Relaxed point defects in HfP2 (Pnma)

Each is one defect in a periodic cell, named by the atoms that it adds and removes. Nearby atoms may have rearranged, and its site needn't be the most stable one. Unless it was free, the lattice is the bulk crystal's, which may come from another functional.

One interstitial He atom (HeHf16P32), relaxed in r2SCAN with the lattice free:
49
Lattice="6.496 7.0274 0.0048 -6.496 7.0274 -0.0048 -6.4895 0 8.6892" pbc="T T T"
P -2.532 4.385 0.328
P -2.532 7.913 0.328
P 3.966 7.895 0.316
P -2.53 11.43 0.311
P -0.665 13.176 1.094
P -0.584 2.637 1.231
P -0.568 6.149 1.24
P -0.584 9.661 1.231
Hf -5.04 4.37 1.384
Hf 1.448 4.396 1.393
Hf -5.04 7.928 1.384
Hf 1.448 7.902 1.393
Hf -1.808 0.884 2.903
Hf -1.782 4.393 2.905
He -6.034 6.149 2.94
Hf -1.782 7.905 2.905
Hf -1.808 11.414 2.903
P -3.824 2.627 3.068
P -3.742 6.149 3.06
P 2.663 6.149 3.069
P -3.824 9.671 3.068
P -5.788 4.28 4.028
P 0.743 4.411 3.986
P 0.743 7.887 3.986
P -5.788 8.018 4.028
P -7.278 6.149 4.737
P -0.66 6.149 4.659
P -0.688 9.631 4.685
P -7.184 9.694 4.68
P -2.646 4.381 5.569
P -9.105 7.887 5.587
P -2.646 7.916 5.569
P -2.61 11.438 5.592
Hf -4.677 6.149 5.717
Hf -4.652 2.612 5.756
Hf -4.652 9.686 5.756
Hf -4.658 13.176 5.755
Hf -1.438 6.149 7.21
Hf -7.912 6.149 7.286
Hf -7.907 9.667 7.257
Hf -1.411 9.658 7.262
P -5.88 0.87 7.422
P -5.873 4.387 7.414
P -5.873 7.911 7.414
P -5.88 11.428 7.422
P -3.935 2.631 8.332
P -10.434 6.149 8.335
P -3.945 6.149 8.307
P -3.935 9.667 8.332
